Relaxed surfaces of HoZrPt6 (Fm-3m)

Miller indices refer to the conventional cell with roughly a = 8.1 Å. A slab's termination, or an adsorbate's site, needn't be the most stable one. Unless it was free, the lattice is the bulk crystal's, which may come from another functional.

A (111) slab (2 Ho, 12 Pt and 2 Zr atoms), relaxed in RPBE with the first 8 atoms held:
16
Lattice="5.7996 0 0 -2.8998 5.0226 0 0 0 22.443" pbc="T T F"
Pt 1.429 0.825 6.434
Pt 4.37 0.825 6.434
Pt 2.9 3.372 6.434
Zr 0 3.348 6.521
Ho 0 0 8.788
Pt 2.9 0 8.788
Pt -1.45 2.511 8.788
Pt 1.45 2.511 8.788
Pt 0 1.695 11.169
Zr 2.9 1.674 11.222
Pt -1.432 4.175 11.169
Pt 1.432 4.175 11.169
Pt 1.489 0.859 13.46
Pt 4.311 0.859 13.46
Pt 2.9 3.304 13.46
Ho 0 3.348 13.67

A (111) slab (2 Ho, 12 Pt and 2 Zr atoms), relaxed in RPBE with the first 8 atoms held:
16
Lattice="5.7996 0 0 -2.8998 5.0226 0 0 0 22.443" pbc="T T F"
Ho 0 3.348 6.291
Pt 1.494 0.862 6.511
Pt 4.306 0.862 6.511
Pt 2.9 3.298 6.511
Pt 0 1.674 8.788
Zr 2.9 1.674 8.788
Pt -1.45 4.185 8.788
Pt 1.45 4.185 8.788
Ho 0 0 11.22
Pt -1.445 2.514 11.165
Pt 1.445 2.514 11.165
Pt 0 5.017 11.165
Zr 0 3.348 13.432
Pt 1.434 0.828 13.54
Pt 4.366 0.828 13.54
Pt 2.9 3.367 13.54

A (111) slab with O added as an adsorbate (6 Ho, 1 O, 36 Pt and 6 Zr atoms), relaxed in RPBE with the first 24 atoms held:
49
Lattice="0 10.0451 0 -8.6993 5.0226 0 0 0 22.443" pbc="T T F"
Ho -5.8 3.348 6.291
Ho 0 3.348 6.291
Ho -2.9 8.371 6.291
Pt -1.494 0.862 6.511
Pt -2.9 3.298 6.511
Pt -7.206 5.885 6.511
Pt -4.393 5.885 6.511
Pt -1.406 5.885 6.511
Pt -5.8 8.32 6.511
Pt 0 8.32 6.511
Pt -7.293 10.908 6.511
Pt -4.306 10.908 6.511
Zr -2.9 1.674 8.788
Pt 0 1.674 8.788
Pt -7.249 4.185 8.788
Pt -4.35 4.185 8.788
Pt -1.45 4.185 8.788
Zr -5.8 6.697 8.788
Pt -2.9 6.697 8.788
Zr 0 6.697 8.788
Pt -7.249 9.208 8.788
Pt -4.35 9.208 8.788
Pt -1.45 9.208 8.788
Pt -5.8 11.719 8.788
Pt -2.9 10.057 11.13
Pt -1.439 2.508 11.154
Pt -5.773 5.014 11.194
Ho -2.9 5.014 11.232
Pt -0.027 5.014 11.194
Pt -7.25 7.525 11.151
Pt -4.327 7.539 11.164
Pt -1.473 7.539 11.164
Ho -5.799 10.034 11.214
Ho 0 10.034 11.214
Pt -7.249 12.547 11.151
Pt -4.36 12.553 11.154
Zr -8.694 8.324 13.442
Zr -5.805 13.346 13.442
Pt -2.899 3.259 13.504
Pt -7.3 5.835 13.533
Pt -5.84 8.365 13.515
Pt -4.355 10.825 13.544
Pt -1.445 10.824 13.544
Pt -7.199 10.857 13.533
Pt -8.658 13.388 13.515
Pt -4.474 5.75 13.552
Pt -1.326 5.751 13.552
Zr -2.9 8.323 13.551
O -2.897 6.723 14.733

A (111) slab with O added as an adsorbate (6 Ho, 1 O, 36 Pt and 6 Zr atoms), relaxed in RPBE with the first 24 atoms held:
49
Lattice="0 10.0451 0 -8.6993 5.0226 0 0 0 22.443" pbc="T T F"
Ho -5.8 3.348 6.291
Ho 0 3.348 6.291
Ho -2.9 8.371 6.291
Pt -1.494 0.862 6.511
Pt -2.9 3.298 6.511
Pt -7.206 5.885 6.511
Pt -4.393 5.885 6.511
Pt -1.406 5.885 6.511
Pt -5.8 8.32 6.511
Pt 0 8.32 6.511
Pt -7.293 10.908 6.511
Pt -4.306 10.908 6.511
Zr -2.9 1.674 8.788
Pt 0 1.674 8.788
Pt -7.249 4.185 8.788
Pt -4.35 4.185 8.788
Pt -1.45 4.185 8.788
Zr -5.8 6.697 8.788
Pt -2.9 6.697 8.788
Zr 0 6.697 8.788
Pt -7.249 9.208 8.788
Pt -4.35 9.208 8.788
Pt -1.45 9.208 8.788
Pt -5.8 11.719 8.788
Pt -4.353 2.513 11.142
Pt -4.339 7.524 11.142
Pt -8.686 10.041 11.142
Pt -1.442 2.528 11.183
Ho -8.68 5.012 11.218
Pt -5.786 5.01 11.155
Ho -2.893 5.008 11.226
Pt -7.246 7.531 11.16
Pt -1.445 7.533 11.16
Ho -5.784 10.047 11.226
Pt -2.911 10.03 11.183
Pt -7.231 12.551 11.155
Zr -8.679 8.343 13.442
Zr -2.865 8.367 13.442
Zr -5.797 3.347 13.543
Pt -7.207 5.837 13.538
Pt -1.435 5.833 13.517
Pt -4.29 5.914 13.519
Pt -5.769 8.372 13.517
Pt -7.267 10.804 13.519
Pt -8.659 13.368 13.538
Pt -1.329 0.767 13.555
Pt -2.758 3.254 13.555
Pt -4.197 10.807 13.555
O -4.496 2.596 14.806

A (111) slab with O added as an adsorbate (6 Ho, 1 O, 36 Pt and 6 Zr atoms), relaxed in RPBE with the first 24 atoms held:
49
Lattice="0 10.0451 0 -8.6993 5.0226 0 0 0 22.443" pbc="T T F"
Ho -5.8 3.348 6.291
Ho 0 3.348 6.291
Ho -2.9 8.371 6.291
Pt -1.494 0.862 6.511
Pt -2.9 3.298 6.511
Pt -7.206 5.885 6.511
Pt -4.393 5.885 6.511
Pt -1.406 5.885 6.511
Pt -5.8 8.32 6.511
Pt 0 8.32 6.511
Pt -7.293 10.908 6.511
Pt -4.306 10.908 6.511
Zr -2.9 1.674 8.788
Pt 0 1.674 8.788
Pt -7.249 4.185 8.788
Pt -4.35 4.185 8.788
Pt -1.45 4.185 8.788
Zr -5.8 6.697 8.788
Pt -2.9 6.697 8.788
Zr 0 6.697 8.788
Pt -7.249 9.208 8.788
Pt -4.35 9.208 8.788
Pt -1.45 9.208 8.788
Pt -5.8 11.719 8.788
Ho -0.001 0.012 11.212
Pt -1.44 2.518 11.153
Pt -5.798 5.018 11.154
Ho -2.89 5.017 11.212
Pt -0.001 5.011 11.153
Pt -7.259 7.54 11.151
Pt -4.345 7.534 11.154
Pt -1.453 7.539 11.154
Ho -5.81 10.04 11.212
Pt -2.903 10.041 11.154
Pt -7.248 12.561 11.154
Pt -4.355 12.557 11.154
Zr -5.801 3.349 13.435
Zr -2.902 8.372 13.435
Pt -2.958 3.343 13.507
Pt -7.22 5.816 13.507
Pt -4.339 5.853 13.517
Pt -1.475 5.913 13.507
Pt -5.747 8.367 13.507
Pt -0.001 8.387 13.518
Pt -1.483 10.838 13.507
Pt -7.227 10.933 13.507
Pt -4.364 10.875 13.518
Zr -0.003 3.35 13.925
O -0.028 3.364 15.699

A (111) slab with OH added as an adsorbate (1 H, 6 Ho, 1 O, 36 Pt and 6 Zr atoms), relaxed in RPBE with the first 24 atoms held:
50
Lattice="0 10.0451 0 -8.6993 5.0226 0 0 0 22.443" pbc="T T F"
Ho -5.8 3.348 6.291
Ho 0 3.348 6.291
Ho -2.9 8.371 6.291
Pt -1.494 0.862 6.511
Pt -2.9 3.298 6.511
Pt -7.206 5.885 6.511
Pt -4.393 5.885 6.511
Pt -1.406 5.885 6.511
Pt -5.8 8.32 6.511
Pt 0 8.32 6.511
Pt -7.293 10.908 6.511
Pt -4.306 10.908 6.511
Zr -2.9 1.674 8.788
Pt 0 1.674 8.788
Pt -7.249 4.185 8.788
Pt -4.35 4.185 8.788
Pt -1.45 4.185 8.788
Zr -5.8 6.697 8.788
Pt -2.9 6.697 8.788
Zr 0 6.697 8.788
Pt -7.249 9.208 8.788
Pt -4.35 9.208 8.788
Pt -1.45 9.208 8.788
Pt -5.8 11.719 8.788
Pt -4.364 2.52 11.164
Pt -1.446 2.513 11.158
Ho -8.694 5.02 11.209
Pt -5.8 5.001 11.173
Ho -2.906 5.02 11.21
Pt -0.002 5.02 11.158
Pt -7.251 7.537 11.158
Pt -4.349 7.537 11.157
Pt -1.454 7.535 11.158
Pt -2.899 10.042 11.158
Ho -5.8 10.052 11.209
Pt -7.234 12.566 11.168
Zr -0.001 3.35 13.43
Zr -2.901 8.372 13.43
Pt -1.439 0.831 13.523
Pt -2.878 3.358 13.51
Pt -7.271 5.881 13.51
Pt -4.331 5.879 13.51
Pt -1.462 5.853 13.523
Pt -5.8 8.387 13.524
Pt -0.027 8.38 13.509
Pt -7.254 10.861 13.509
Pt -4.347 10.862 13.509
Zr -5.801 3.35 13.826
O -5.819 3.386 15.742
H -5.917 3.588 16.68

A (111) slab with OH added as an adsorbate (1 H, 6 Ho, 1 O, 36 Pt and 6 Zr atoms), relaxed in RPBE with the first 24 atoms held:
50
Lattice="0 10.0451 0 -8.6993 5.0226 0 0 0 22.443" pbc="T T F"
Pt -1.429 0.825 6.434
Pt -2.9 3.372 6.434
Pt -7.27 5.848 6.434
Pt -4.329 5.848 6.434
Pt -1.47 5.848 6.434
Pt -5.8 8.395 6.434
Pt 0 8.395 6.434
Pt -7.229 10.87 6.434
Pt -4.37 10.87 6.434
Zr -5.8 3.348 6.521
Zr 0 3.348 6.521
Zr -2.9 8.371 6.521
Ho 0 0 8.788
Pt -4.35 2.511 8.788
Pt -1.45 2.511 8.788
Pt -5.8 5.023 8.788
Ho -2.9 5.023 8.788
Pt 0 5.023 8.788
Pt -7.249 7.534 8.788
Pt -4.35 7.534 8.788
Pt -1.45 7.534 8.788
Ho -5.8 10.045 8.788
Pt -2.9 10.045 8.788
Pt -7.249 12.556 8.788
Pt -1.474 9.188 11.149
Pt -0.006 1.707 11.172
Pt -4.342 4.119 11.222
Pt -7.224 4.178 11.166
Pt -1.429 4.165 11.171
Zr -5.817 6.7 11.22
Pt -2.922 6.712 11.162
Zr -0.002 6.701 11.208
Pt -7.279 9.197 11.163
Pt -4.347 9.187 11.162
Pt -5.819 11.735 11.164
Zr -2.912 11.718 11.219
Pt -4.433 5.907 13.448
Pt -1.421 5.917 13.408
Pt -1.501 10.823 13.404
Pt -4.347 10.885 13.438
Pt -2.954 3.394 13.482
Pt -7.244 5.889 13.457
Pt -5.838 8.339 13.467
Pt -0.007 8.332 13.458
Pt -7.302 10.898 13.459
Ho -2.938 8.355 13.662
Ho -5.833 13.396 13.676
Ho -0.046 3.354 13.821
O -1.678 3.179 15.326
H -2.002 2.406 15.818

A (111) slab (6 Ho, 36 Pt and 6 Zr atoms), relaxed in RPBE with the first 24 atoms held:
48
Lattice="0 10.0451 0 -8.6993 5.0226 0 0 0 22.443" pbc="T T F"
Ho -5.8 3.348 6.291
Ho 0 3.348 6.291
Ho -2.9 8.371 6.291
Pt -1.494 0.862 6.511
Pt -2.9 3.298 6.511
Pt -7.206 5.885 6.511
Pt -4.393 5.885 6.511
Pt -1.406 5.885 6.511
Pt -5.8 8.32 6.511
Pt 0 8.32 6.511
Pt -7.293 10.908 6.511
Pt -4.306 10.908 6.511
Zr -2.9 1.674 8.788
Pt 0 1.674 8.788
Pt -7.249 4.185 8.788
Pt -4.35 4.185 8.788
Pt -1.45 4.185 8.788
Zr -5.8 6.697 8.788
Pt -2.9 6.697 8.788
Zr 0 6.697 8.788
Pt -7.249 9.208 8.788
Pt -4.35 9.208 8.788
Pt -1.45 9.208 8.788
Pt -5.8 11.719 8.788
Ho 0 0 11.228
Pt -4.354 2.514 11.161
Pt -1.446 2.514 11.161
Pt -5.8 5.018 11.161
Ho -2.9 5.023 11.228
Pt 0 5.018 11.161
Pt -7.254 7.536 11.161
Pt -4.346 7.536 11.161
Pt -1.454 7.536 11.161
Ho -5.8 10.045 11.228
Pt -2.9 10.041 11.161
Pt -7.246 12.559 11.161
Zr -5.8 3.349 13.425
Zr 0 3.349 13.425
Zr -2.9 8.371 13.425
Pt -1.437 0.83 13.537
Pt -2.9 3.364 13.537
Pt -7.263 5.852 13.537
Pt -4.337 5.852 13.537
Pt -1.463 5.852 13.537
Pt -5.8 8.387 13.537
Pt 0 8.387 13.537
Pt -7.236 10.875 13.537
Pt -4.363 10.875 13.537
